Relaxed structures: I4/mmm In(110) on P6222 TaGe2(10-10)

6 cells of In(110) on 2 of TaGe2(10-10), with [1-11] along [0001]; the film is strained by +1.4% and −0.8% in the plane and −0.3% along its normal. The learned potential PET-MAD placed the film on the substrate, for up to three pairs of terminations. DFT then relaxed up to 6 Å on each side of the interface, with the rest of the substrate held and the rest of the film rigid, and the same atoms of each slab alone.

The interface (Ge36In30Ta18), relaxed in r2SCAN+rVV10:
84
Lattice="0 6.7315 0 -9.8962 0 0 0 0 38.4" pbc="T T F"
Ge -8.902 0.06 7.636
Ge -3.954 0.06 7.636
Ge -5.932 4.441 7.626
Ge -0.984 4.441 7.626
Ge -7.412 2.247 8.278
Ge -2.463 2.247 8.278
Ta -6.256 0.02 9.095
Ta -1.308 0.02 9.095
Ta -8.586 4.469 9.093
Ta -3.638 4.469 9.093
Ge -9.888 2.243 9.54
Ge -4.94 2.243 9.54
Ge -8.696 0.03 10.446
Ge -3.748 0.03 10.446
Ge -6.148 4.451 10.44
Ge -1.2 4.451 10.44
Ta -7.423 2.242 11.221
Ta -2.475 2.242 11.221
Ge -8.68 4.497 11.859
Ge -3.732 4.497 11.859
Ge -6.16 6.718 11.86
Ge -1.212 6.718 11.86
Ge -4.949 2.243 12.524
Ge -0.001 2.243 12.524
Ta -8.659 0 13.315
Ta -3.711 0 13.315
Ta -6.185 4.488 13.315
Ta -1.237 4.488 13.315
Ge -7.422 2.244 14.056
Ge -2.474 2.244 14.056
Ge -8.63 4.498 14.772
Ge -3.681 4.499 14.761
Ge -6.208 6.722 14.77
Ge -1.263 6.723 14.761
Ta -9.891 2.247 15.435
Ta -4.949 2.243 15.432
Ge -8.621 0.015 16.174
Ge -3.687 0.011 16.187
Ge -6.213 4.476 16.178
Ge -1.254 4.482 16.184
Ge -7.417 2.249 16.813
Ge -2.472 2.246 16.775
Ta -1.212 0.037 17.541
Ta -3.723 4.457 17.546
Ta -6.206 0.013 17.586
Ta -8.621 4.484 17.609
Ge -4.927 2.209 18.431
Ge -0.015 2.283 18.426
Ge -6.215 4.539 19.068
Ge -1.431 4.606 19.07
Ge -3.5 6.612 19.08
Ge -8.587 6.712 19.054
Ta -2.468 2.244 19.51
Ta -7.421 2.27 19.57
In -8.691 4.543 21.015
In -6.202 6.718 21.044
In -0.034 1.502 21.258
In -4.891 2.986 21.27
In -2.912 0.412 21.824
In -1.975 4.092 21.81
In -7.496 2.277 23.162
In -0.248 5.932 23.459
In -4.168 5.162 23.745
In -7.165 5.526 23.739
In -4.402 1.898 24.07
In -1 2.302 24.093
In -9.401 0.443 26.239
In -6.103 0.443 26.239
In -2.804 0.443 26.239
In -9.401 3.808 26.239
In -6.103 3.808 26.239
In -2.804 3.808 26.239
In -7.751 2.12 28.566
In -4.452 2.12 28.566
In -1.153 2.12 28.566
In -7.751 5.486 28.566
In -4.452 5.486 28.566
In -1.153 5.486 28.566
In -9.4 0.441 30.894
In -6.101 0.441 30.894
In -2.803 0.441 30.894
In -9.4 3.807 30.894
In -6.101 3.807 30.894
In -2.803 3.807 30.894

The strained slab of I4/mmm In(110) alone (In30), relaxed in r2SCAN+rVV10:
30
Lattice="0 6.7315 0 -9.8962 0 0 0 0 22.4" pbc="T T F"
In -9.3 0.475 6.36
In -6.002 0.486 6.357
In -2.699 0.48 6.363
In -9.3 3.844 6.363
In -6 3.846 6.356
In -2.701 3.848 6.36
In -7.626 2.166 8.765
In -4.328 2.171 8.765
In -1.03 2.172 8.764
In -7.625 5.532 8.762
In -4.33 5.536 8.762
In -1.029 5.538 8.77
In -9.223 0.514 11.201
In -5.925 0.514 11.201
In -2.626 0.514 11.201
In -9.223 3.88 11.201
In -5.925 3.88 11.201
In -2.626 3.88 11.201
In -7.573 2.191 13.528
In -4.274 2.191 13.528
In -0.976 2.191 13.528
In -7.573 5.557 13.528
In -4.274 5.557 13.528
In -0.976 5.557 13.528
In -9.222 0.513 15.856
In -5.923 0.513 15.856
In -2.625 0.513 15.856
In -9.222 3.878 15.856
In -5.923 3.878 15.856
In -2.625 3.878 15.856

The interface (Ge36In30Ta18), relaxed in r2SCAN+rVV10:
84
Lattice="0 6.7315 0 -9.8962 0 0 0 0 38.4" pbc="T T F"
Ta -9.892 2.245 7.544
Ta -4.944 2.245 7.544
Ge -5.979 4.648 7.664
Ge -1.031 4.648 7.664
Ge -8.839 6.578 7.672
Ge -3.891 6.578 7.672
Ge -7.416 2.251 8.408
Ge -2.468 2.251 8.408
Ta -6.167 0.016 9.308
Ta -1.218 0.016 9.308
Ta -8.675 4.473 9.312
Ta -3.727 4.473 9.312
Ge -9.892 2.243 10.155
Ge -4.943 2.243 10.155
Ge -8.655 0.014 10.657
Ge -3.707 0.014 10.657
Ge -6.187 4.473 10.654
Ge -1.239 4.473 10.654
Ta -7.424 2.244 11.434
Ta -2.476 2.244 11.434
Ge -8.681 4.511 12.117
Ge -3.733 4.511 12.117
Ge -6.159 6.708 12.118
Ge -1.21 6.708 12.118
Ge -4.948 2.244 12.827
Ge 0 2.244 12.827
Ta -8.659 0 13.568
Ta -3.711 0 13.568
Ta -6.185 4.488 13.568
Ta -1.237 4.488 13.568
Ge -7.421 2.244 14.346
Ge -2.474 2.244 14.343
Ge -8.633 4.498 15.032
Ge -3.687 4.498 15.028
Ge -6.21 6.722 15.032
Ge -1.26 6.72 15.03
Ta -9.887 2.245 15.656
Ta -4.953 2.243 15.66
Ge -8.612 0.033 16.442
Ge -3.668 0.038 16.437
Ge -1.276 4.449 16.439
Ge -6.234 4.455 16.442
Ge -7.426 2.245 17.208
Ge -2.47 2.244 17.2
Ta -3.78 4.489 17.782
Ta -6.125 6.718 17.846
Ta -1.166 6.73 17.791
Ta -8.713 4.51 17.854
Ge -4.903 2.24 18.619
Ge -0.041 2.253 18.613
Ge -8.474 0.019 19.344
Ge -6.332 4.485 19.343
Ge -1.504 4.549 19.319
Ge -3.453 6.68 19.318
In -5.901 0.443 20.97
In -8.906 4.104 20.968
In -2.564 3.446 21.543
In -2.271 0.408 21.718
In -9.157 1.137 21.747
In -5.658 3.436 21.787
In -0.32 5.352 23.545
In -7.019 5.773 23.566
In -3.845 5.309 23.776
In -4.283 1.806 24.028
In -7.563 2.352 24.066
In -1.006 2.253 24.168
In -9.307 0.495 26.356
In -6.008 0.495 26.356
In -2.71 0.495 26.356
In -9.307 3.861 26.356
In -6.008 3.861 26.356
In -2.71 3.861 26.356
In -7.657 2.173 28.683
In -4.358 2.173 28.683
In -1.059 2.173 28.683
In -7.657 5.538 28.683
In -4.358 5.538 28.683
In -1.059 5.538 28.683
In -9.306 0.494 31.011
In -6.007 0.494 31.011
In -2.708 0.494 31.011
In -9.306 3.86 31.011
In -6.007 3.86 31.011
In -2.708 3.86 31.011
